Relaxed surfaces of Ga2Zn6O9 (P-31m)

Miller indices refer to the conventional cell with roughly a = 5.2 Å, c = 7.3 Å. A slab's termination, or an adsorbate's site, needn't be the most stable one. Unless it was free, the lattice is the bulk crystal's, which may come from another functional.

A (2-1-12) slab (10 Ga, 45 O and 30 Zn atoms), relaxed in r2SCAN:
85
Lattice="8.9559 0 0 0 8.9775 0 0 0 22.6476" pbc="T T F"
O 3.457 0 6.699
O 5.948 2.798 7.033
O 8.866 3.029 7.031
Zn 1.395 4.489 7.049
Zn 7.222 4.489 7.011
O 8.866 5.949 7.031
O 5.948 6.18 7.033
O 0.195 0 7.108
Zn 7.473 1.518 7.13
Zn 7.473 7.46 7.13
O 6.068 0 7.152
Zn 1.451 1.486 7.152
Ga 4.467 1.535 7.168
O 2.892 2.746 7.202
O 2.892 6.232 7.202
Ga 4.467 7.442 7.168
Zn 1.451 7.492 7.152
O 1.592 4.489 9.043
O 4.475 1.622 9.119
O 4.475 7.356 9.119
Zn 0.042 0 9.202
Zn 5.958 0 9.203
O 7.47 1.494 9.238
Ga 2.934 2.998 9.203
Zn 5.935 3.023 9.176
Zn 8.914 3.043 9.218
O 7.425 4.489 9.208
Zn 8.914 5.935 9.218
Ga 2.934 5.98 9.203
Zn 5.935 5.955 9.176
O 7.47 7.484 9.238
O 1.436 1.682 9.334
O 4.27 4.489 9.309
O 1.436 7.296 9.334
O 0.124 0 11.209
O 2.967 2.838 11.195
O 2.967 6.14 11.195
O 5.935 0 11.324
Ga 1.457 1.507 11.324
Zn 4.427 1.459 11.285
O 5.935 2.997 11.324
Zn 4.401 4.489 11.328
Zn 7.468 4.489 11.32
O 5.935 5.98 11.324
Ga 1.457 7.471 11.324
Zn 4.427 7.518 11.285
O 2.789 0 11.439
Zn 7.442 1.459 11.363
Zn 7.442 7.518 11.363
O 8.902 2.838 11.452
O 8.902 6.14 11.452
O 1.478 1.682 13.314
O 7.599 4.489 13.339
O 1.478 7.296 13.314
Zn 2.871 0 13.445
Zn 5.911 0 13.444
O 4.399 1.494 13.41
Zn 2.955 3.043 13.43
Ga 8.935 2.998 13.445
O 4.444 4.489 13.44
Zn 2.955 5.935 13.43
Ga 8.935 5.98 13.445
O 4.399 7.484 13.41
O 7.395 1.622 13.529
Zn 5.934 3.023 13.472
Zn 5.934 5.955 13.472
O 7.395 7.356 13.529
O 1.321 4.489 13.605
O 0.021 2.746 15.445
O 0.021 6.232 15.445
O 2.719 0 15.539
O 5.801 0 15.495
Zn 1.462 1.486 15.495
Zn 4.396 1.518 15.518
Ga 7.402 1.535 15.479
Ga 7.402 7.442 15.479
Zn 1.462 7.492 15.495
Zn 4.396 7.46 15.518
O 5.921 2.798 15.614
O 3.003 3.029 15.617
Zn 1.519 4.489 15.599
Zn 4.647 4.489 15.636
O 3.003 5.949 15.617
O 5.921 6.18 15.614
O 8.412 0 15.949

A (11-20) slab (8 Ga, 36 O and 24 Zn atoms), relaxed in r2SCAN:
68
Lattice="7.3036 0 0 0 8.9775 0 0 0 24.9784" pbc="T T F"
Zn 6.315 4.489 6.727
O 6.295 2.685 7.081
O 6.295 6.292 7.081
Zn 4.877 1.635 7.798
Zn 4.877 7.342 7.798
O 0.84 4.489 7.919
O 3.99 0 8.351
Zn 2.698 4.489 8.393
O 3.496 2.796 8.562
O 3.496 6.182 8.562
Ga 7.147 3.09 8.836
Ga 7.147 5.887 8.836
O 5.963 4.489 9.439
Zn 2.456 1.438 9.512
Zn 2.456 7.539 9.512
O 6.084 1.665 9.615
O 6.084 7.312 9.615
O 1.094 2.731 10.193
O 1.094 6.246 10.193
Zn 4.897 0 10.254
Zn 4.72 3.052 10.304
Zn 4.72 5.925 10.304
O 1.271 0 10.365
O 3.672 1.486 11.182
Ga 7.275 1.507 11.215
O 3.672 7.492 11.182
Ga 7.275 7.471 11.215
O 3.632 4.489 11.276
O 6.202 0 11.843
Zn 2.392 3.056 11.974
Zn 2.392 5.921 11.974
Zn 2.386 0 12.112
O 6.117 2.819 12.225
O 6.117 6.158 12.225
O 1.187 1.67 12.753
O 1.187 7.308 12.753
Zn 4.917 4.489 12.866
Zn 4.912 1.432 13.005
Zn 4.912 7.545 13.005
O 1.102 4.489 13.136
O 3.672 0 13.703
Ga 0.029 2.982 13.764
O 3.632 3.003 13.797
Ga 0.029 5.995 13.764
O 3.632 5.975 13.797
O 6.033 4.489 14.613
Zn 2.584 1.436 14.674
Zn 2.406 4.489 14.724
Zn 2.584 7.541 14.674
O 6.21 1.758 14.785
O 6.21 7.22 14.785
O 1.22 2.824 15.363
O 1.22 6.154 15.363
O 1.341 0 15.54
Zn 4.848 3.051 15.466
Zn 4.848 5.927 15.466
Ga 0.156 1.398 16.142
Ga 0.156 7.579 16.142
O 3.807 1.693 16.417
O 3.807 7.285 16.417
Zn 4.606 0 16.586
O 3.314 4.489 16.628
O 6.464 0 17.059
Zn 2.427 2.854 17.181
Zn 2.427 6.124 17.181
O 1.009 1.803 17.898
O 1.009 7.174 17.898
Zn 0.988 0 18.251

A (2-1-11) slab (10 Ga, 45 O and 30 Zn atoms), relaxed in r2SCAN with the first 31 atoms held:
85
Lattice="8.9559 0 0 4.4563 7.7685 0 0 0 26.1519" pbc="T T F"
Zn 8.412 3.178 11.017
Zn 6.942 5.716 11.017
Zn 0.956 0.554 11.065
O 7.852 1.282 11.34
O 5.018 6.173 11.34
O 6.352 3.679 11.611
Ga 5.956 1.721 11.855
Ga 4.456 4.31 11.855
O 4.061 2.352 12.098
O 11.517 4.75 12.369
O 9.85 7.627 12.369
Zn 9.456 5.477 12.645
Zn 3.47 0.315 12.693
Zn 2 2.853 12.693
O 1.478 0.856 13.076
O 8.934 3.446 13.076
O 7.434 6.035 13.076
Zn 8.442 1.397 13.459
Zn 6.912 4.004 13.507
Zn 5.413 6.627 13.459
O 6.518 1.854 13.783
O 4.852 4.731 13.783
O 12.308 7.129 14.054
Ga 11.912 5.171 14.297
Ga 10.412 7.76 14.297
O 10.017 5.802 14.541
O 4.061 0.431 14.812
O 2.394 3.308 14.812
Zn 2 1.159 15.087
Zn 9.427 3.765 15.135
Zn 7.956 6.303 15.135
O 4.847 2.945 7.219
Zn 3.007 3.5 7.41
O 6.819 0.454 7.598
Zn 4.98 1.061 7.692
O 4.042 5.586 7.813
Zn 10.994 6.324 7.755
O 10.352 4.399 7.853
O 2.673 1.61 8.178
O 8.834 6.943 8.161
Ga 5.297 4.283 8.35
Zn 8.519 4.882 8.497
Zn 9.875 2.239 8.625
Zn 6.939 7.427 8.586
O 8.093 2.862 8.934
O 6.631 5.412 8.861
O 0.281 0.248 9.211
Ga 7.369 1.13 9.248
Ga 4.124 6.273 9.603
O 11.27 6.446 9.843
O 5.541 1.366 9.931
O 4.072 4.086 9.93
Zn 3.506 2.007 10.13
Zn 9.44 7.181 10.232
Zn 10.896 4.573 10.297
O 1.527 2.64 10.627
O 7.385 7.758 10.627
O 8.908 5.164 10.654
O 8.984 1.723 15.525
O 7.461 4.317 15.498
O 5.885 6.841 15.525
Zn 6.929 2.3 15.92
Zn 5.473 4.908 15.855
Zn 12.863 7.474 16.022
O 6.372 0.346 16.221
O 3.341 5.395 16.222
O 5.098 3.035 16.309
Ga 3.289 3.208 16.549
Ga 4.543 0.582 16.904
O 2.675 1.465 16.941
O 8.276 6.619 17.218
O 9.737 4.069 17.291
Zn 6.493 7.242 17.527
Zn 9.429 2.054 17.566
Zn 7.849 4.599 17.654
Ga 11.072 5.197 17.802
O 0.283 0.103 17.974
O 7.535 2.538 17.99
O 3.37 3.895 18.339
O 6.017 5.082 18.299
Zn 5.374 3.157 18.397
Zn 6.933 0.652 18.46
O 5.093 1.259 18.554
Zn 4.406 5.98 18.742
O 11.521 6.536 18.933

A (10-11) slab (6 Ga, 27 O and 18 Zn atoms), relaxed in r2SCAN with the first 20 atoms held:
51
Lattice="5.1832 0 0 2.5916 8.5727 0 0 0 25.4394" pbc="T T F"
O 5.183 1.544 10.821
O 7.103 7.216 10.794
O 6.143 4.358 10.989
Zn 3.49 8.276 11.446
Zn 1.745 2.586 11.496
Ga 2.592 5.439 11.458
O 3.551 3.749 11.981
O 2.592 0.761 12.096
O 4.223 6.346 12.211
Zn 4.285 1.818 12.746
Ga 5.183 4.655 12.733
Zn 6.03 7.508 12.695
O 6.815 5.736 13.202
O 5.855 2.878 13.397
O 2.592 8.55 13.37
Zn 1.745 1.05 13.995
Zn 3.438 6.694 14.021
O 4.511 4.866 14.618
O 5.183 7.767 14.645
O 3.551 2.008 14.813
O 2.18 0.859 7.079
O 3.769 6.662 7.283
Zn 3.585 1.925 7.701
Zn 4.521 5.035 7.825
Ga 5.236 7.744 7.783
O 6.261 6.065 8.148
O 4.991 3.201 8.171
O 4.398 0.092 8.406
Zn 0.973 1.273 8.677
Ga 2.678 6.952 8.849
Zn 1.596 4.254 9.027
O 2.484 2.47 9.444
O 4.341 8.109 9.516
O 3.278 5.207 9.598
Zn 3.518 0.372 10.238
Zn 4.297 3.329 10.16
Zn 4.316 0.211 15.327
Ga 5.153 3.156 15.323
Zn 6.003 5.972 15.273
O 0.962 1.377 15.86
O 2.473 6.981 15.893
O 1.575 3.869 16.279
Zn 4.196 8.063 16.449
Ga 2.678 2.284 16.513
Zn 3.148 5.263 17.043
O 4.158 3.45 17.083
O 4.859 6.308 17.129
O 3.199 0.509 17.229
Zn 5.687 4.59 17.848
Zn 6.423 7.353 17.901
O 1.932 5.708 18.534
